Relaxed structures from a DFT study of cyclo[CH2CH2CHCHCH2CHCHCH] adsorbed on Rh(111)

They can include metastable forms and reference structures, such as a clean host or a free molecule. Learned potentials proposed many of the starting structures, and made any amorphous part.

A slab (C8H11Rh64), relaxed in rev-vdW-DF2 with the first 32 atoms held:
83
Lattice="10.7803 0 0 -5.3901 9.336 0 0 0 25" pbc="T T F"
Rh 0 1.556 6
Rh 2.695 1.556 6
Rh 5.39 1.556 6
Rh 8.085 1.556 6
Rh -1.347 3.89 6
Rh 1.347 3.89 6
Rh 4.043 3.89 6
Rh 6.738 3.89 6
Rh -2.695 6.224 6
Rh 0 6.224 6
Rh 2.695 6.224 6
Rh 5.39 6.224 6
Rh -4.043 8.558 6
Rh -1.348 8.558 6
Rh 1.348 8.558 6
Rh 4.043 8.558 6
Rh 1.347 0.778 8.2
Rh 4.043 0.778 8.2
Rh 6.738 0.778 8.2
Rh 9.433 0.778 8.2
Rh 0 3.112 8.2
Rh 2.695 3.112 8.2
Rh 5.39 3.112 8.2
Rh 8.085 3.112 8.2
Rh -1.347 5.446 8.2
Rh 1.347 5.446 8.2
Rh 4.043 5.446 8.2
Rh 6.738 5.446 8.2
Rh -2.695 7.78 8.2
Rh 0 7.78 8.2
Rh 2.695 7.78 8.2
Rh 5.39 7.78 8.2
Rh 1.342 2.338 10.361
Rh 4.036 2.35 10.369
Rh 6.731 2.345 10.362
Rh 9.427 2.332 10.356
Rh -0.003 4.671 10.351
Rh 2.694 4.698 10.392
Rh 5.376 4.689 10.379
Rh 8.074 4.674 10.353
Rh -1.355 7.005 10.353
Rh 1.355 7.001 10.366
Rh 4.04 7 10.425
Rh 6.712 6.999 10.379
Rh -2.71 9.335 10.361
Rh 0.015 9.328 10.375
Rh 2.698 9.33 10.364
Rh 5.368 9.323 10.379
Rh -0.01 1.571 12.525
Rh 2.682 1.555 12.53
Rh 5.377 1.559 12.524
Rh 8.075 1.586 12.515
Rh -1.354 3.892 12.52
Rh 1.323 3.878 12.52
Rh 4.025 3.871 12.529
Rh 6.744 3.88 12.516
Rh -2.68 6.229 12.505
Rh -0.046 6.215 12.507
Rh -4.035 8.58 12.515
Rh -1.368 8.568 12.524
Rh 1.295 8.586 12.535
Rh 4.054 8.583 12.614
Rh 2.655 6.205 12.675
Rh 5.417 6.223 12.771
C 2.568 7.665 14.529
H 1.642 8.305 14.525
H 4.017 3.845 14.644
C 3.782 8.434 14.711
H 6.398 4.755 14.777
C 5.507 5.408 14.777
C 2.294 6.274 14.778
C 5.824 6.791 14.831
H 1.213 6.093 14.866
H -3.877 6.992 14.879
H 8.949 0.139 14.99
C 4.323 4.673 15.345
C 5.014 7.924 15.438
H 5.696 8.786 15.51
C 3.065 5.42 15.773
H 2.365 4.648 16.131
H 4.694 4.108 16.224
H 4.747 7.663 16.483
H 3.297 6.043 16.655

A slab (C8H11Rh64), relaxed in rev-vdW-DF2 with the first 32 atoms held:
83
Lattice="10.7803 0 0 -5.3901 9.336 0 0 0 25" pbc="T T F"
Rh 0 1.556 6
Rh 2.695 1.556 6
Rh 5.39 1.556 6
Rh 8.085 1.556 6
Rh -1.347 3.89 6
Rh 1.347 3.89 6
Rh 4.043 3.89 6
Rh 6.738 3.89 6
Rh -2.695 6.224 6
Rh 0 6.224 6
Rh 2.695 6.224 6
Rh 5.39 6.224 6
Rh -4.043 8.558 6
Rh -1.348 8.558 6
Rh 1.348 8.558 6
Rh 4.043 8.558 6
Rh 1.347 0.778 8.2
Rh 4.043 0.778 8.2
Rh 6.738 0.778 8.2
Rh 9.433 0.778 8.2
Rh 0 3.112 8.2
Rh 2.695 3.112 8.2
Rh 5.39 3.112 8.2
Rh 8.085 3.112 8.2
Rh -1.347 5.446 8.2
Rh 1.347 5.446 8.2
Rh 4.043 5.446 8.2
Rh 6.738 5.446 8.2
Rh -2.695 7.78 8.2
Rh 0 7.78 8.2
Rh 2.695 7.78 8.2
Rh 5.39 7.78 8.2
Rh 2.694 0.013 10.364
Rh 5.379 0.029 10.386
Rh 8.071 0.007 10.36
Rh 10.773 0.003 10.358
Rh 1.352 2.336 10.361
Rh 6.715 2.347 10.376
Rh 9.411 2.332 10.366
Rh 4.056 2.353 10.418
Rh -0.004 4.665 10.36
Rh 2.706 4.66 10.377
Rh 5.381 4.657 10.39
Rh 8.062 4.663 10.375
Rh -1.359 7.007 10.361
Rh 1.339 7.004 10.352
Rh 4.039 6.998 10.354
Rh 6.724 6.992 10.361
Rh 2.671 1.526 12.526
Rh 8.101 1.546 12.535
Rh -0.017 1.553 12.518
Rh -1.343 3.899 12.515
Rh 1.306 3.906 12.517
Rh -2.706 6.231 12.527
Rh -0.02 6.227 12.524
Rh 5.383 6.245 12.515
Rh 2.667 6.254 12.506
Rh -1.369 8.536 12.523
Rh 1.341 8.524 12.508
Rh -4.061 8.554 12.526
Rh 4.036 8.557 12.521
Rh 6.735 3.907 12.611
Rh 5.388 1.52 12.708
Rh 3.992 3.911 12.762
H 2.555 1.539 14.612
H 7.596 1.615 14.561
C 6.589 2.111 14.564
C 6.674 3.556 14.707
H 2.189 4.074 14.744
C 5.51 1.204 14.827
C 3.192 3.606 14.753
C 4.249 4.552 14.817
H 5.863 0.168 14.925
H 3.902 5.594 14.861
H 7.689 3.863 15.003
C 3.114 2.215 15.323
C 5.629 4.391 15.43
H 6.054 5.405 15.503
C 4.365 1.481 15.789
H 4.019 0.5 16.154
H 2.414 2.265 16.182
H 5.525 4.032 16.475
H 4.778 1.999 16.673

A slab (C8H11Rh64), relaxed in rev-vdW-DF2 with the first 32 atoms held:
83
Lattice="10.7803 0 0 -5.3901 9.336 0 0 0 25" pbc="T T F"
Rh 0 1.556 6
Rh 2.695 1.556 6
Rh 5.39 1.556 6
Rh 8.085 1.556 6
Rh -1.347 3.89 6
Rh 1.347 3.89 6
Rh 4.043 3.89 6
Rh 6.738 3.89 6
Rh -2.695 6.224 6
Rh 0 6.224 6
Rh 2.695 6.224 6
Rh 5.39 6.224 6
Rh -4.043 8.558 6
Rh -1.348 8.558 6
Rh 1.348 8.558 6
Rh 4.043 8.558 6
Rh 1.347 0.778 8.2
Rh 4.043 0.778 8.2
Rh 6.738 0.778 8.2
Rh 9.433 0.778 8.2
Rh 0 3.112 8.2
Rh 2.695 3.112 8.2
Rh 5.39 3.112 8.2
Rh 8.085 3.112 8.2
Rh -1.347 5.446 8.2
Rh 1.347 5.446 8.2
Rh 4.043 5.446 8.2
Rh 6.738 5.446 8.2
Rh -2.695 7.78 8.2
Rh 0 7.78 8.2
Rh 2.695 7.78 8.2
Rh 5.39 7.78 8.2
Rh 2.697 0.007 10.359
Rh 5.391 0.022 10.382
Rh 8.075 0.022 10.37
Rh 10.772 0.006 10.356
Rh 1.341 2.334 10.369
Rh 4.057 2.333 10.375
Rh 6.729 2.342 10.395
Rh 9.413 2.345 10.378
Rh -0.018 4.662 10.38
Rh 2.699 4.658 10.379
Rh 5.394 4.666 10.363
Rh 8.077 4.65 10.403
Rh -1.352 7.001 10.364
Rh 1.335 7.007 10.363
Rh 4.033 7.007 10.353
Rh 6.738 6.999 10.356
Rh 0.027 1.56 12.519
Rh 2.691 1.552 12.524
Rh 1.333 3.897 12.53
Rh 3.992 3.928 12.53
Rh -0.015 6.228 12.533
Rh 2.672 6.238 12.527
Rh -2.693 6.263 12.526
Rh 5.365 6.277 12.506
Rh 1.341 8.54 12.527
Rh 4.035 8.544 12.507
Rh -4.045 8.568 12.519
Rh -1.355 8.573 12.527
Rh 8.118 1.553 12.593
Rh 6.705 3.949 12.64
Rh 5.433 1.524 12.66
Rh -1.377 3.907 12.677
C 5.567 3.372 14.542
H 4.551 3.848 14.541
H 9.814 1.323 14.564
C 8.809 1.813 14.574
C 5.523 1.931 14.75
C -1.778 3.27 14.696
C 6.621 4.324 14.739
H 6.238 5.344 14.893
H 4.487 1.619 14.961
H -0.76 3.526 15.043
H 2.607 9.263 15.085
C 7.963 4.116 15.415
C 7.935 0.956 15.483
H -2.383 5.119 15.553
C 6.453 1.275 15.763
H 5.986 0.319 16.047
H 7.806 3.706 16.436
H 8.443 0.913 16.47
H 6.393 1.91 16.668

A slab (C8H11Rh64), relaxed in rev-vdW-DF2 with the first 32 atoms held:
83
Lattice="10.7803 0 0 -5.3901 9.336 0 0 0 25" pbc="T T F"
Rh 0 1.556 6
Rh 2.695 1.556 6
Rh 5.39 1.556 6
Rh 8.085 1.556 6
Rh -1.347 3.89 6
Rh 1.347 3.89 6
Rh 4.043 3.89 6
Rh 6.738 3.89 6
Rh -2.695 6.224 6
Rh 0 6.224 6
Rh 2.695 6.224 6
Rh 5.39 6.224 6
Rh -4.043 8.558 6
Rh -1.348 8.558 6
Rh 1.348 8.558 6
Rh 4.043 8.558 6
Rh 1.347 0.778 8.2
Rh 4.043 0.778 8.2
Rh 6.738 0.778 8.2
Rh 9.433 0.778 8.2
Rh 0 3.112 8.2
Rh 2.695 3.112 8.2
Rh 5.39 3.112 8.2
Rh 8.085 3.112 8.2
Rh -1.347 5.446 8.2
Rh 1.347 5.446 8.2
Rh 4.043 5.446 8.2
Rh 6.738 5.446 8.2
Rh -2.695 7.78 8.2
Rh 0 7.78 8.2
Rh 2.695 7.78 8.2
Rh 5.39 7.78 8.2
Rh -1.354 2.343 10.36
Rh 1.345 2.333 10.354
Rh 4.039 2.341 10.364
Rh 6.729 2.353 10.376
Rh -2.697 4.698 10.373
Rh -0.006 4.675 10.351
Rh 2.699 4.675 10.355
Rh 5.398 4.681 10.377
Rh -1.374 6.991 10.383
Rh 1.338 7.005 10.362
Rh 4.055 6.999 10.383
Rh 6.728 6.999 10.41
Rh -2.709 9.331 10.362
Rh -0.027 9.328 10.388
Rh 2.694 9.335 10.36
Rh 5.39 9.331 10.361
Rh -0.007 1.58 12.518
Rh 2.694 1.587 12.516
Rh 5.389 1.558 12.527
Rh 8.087 1.553 12.522
Rh -1.305 3.892 12.519
Rh 1.353 3.891 12.521
Rh 4.029 3.889 12.515
Rh 6.782 3.875 12.52
Rh 0.021 6.195 12.526
Rh 2.666 6.227 12.52
Rh 1.353 8.565 12.526
Rh 4.017 8.591 12.521
Rh -1.33 8.537 12.552
Rh -4.062 8.602 12.575
Rh 5.332 6.274 12.73
Rh -2.718 6.226 12.841
H 7.309 4.002 14.436
H -1.488 8.412 14.373
C -2.362 7.636 14.473
C 7.241 5.133 14.559
C -3.6 8.446 14.608
C 5.798 5.463 14.656
H 5.131 4.601 14.824
H 2.022 0.152 14.895
C 5.231 6.741 14.874
H 4.176 6.727 15.174
H -0.79 6.514 15.387
C 5.977 7.953 15.385
H 5.262 8.79 15.441
C -1.842 6.752 15.611
C -2.634 5.446 15.768
H -1.927 4.613 15.901
H 6.278 7.742 16.438
H -1.845 7.337 16.552
H 7.513 5.471 16.673
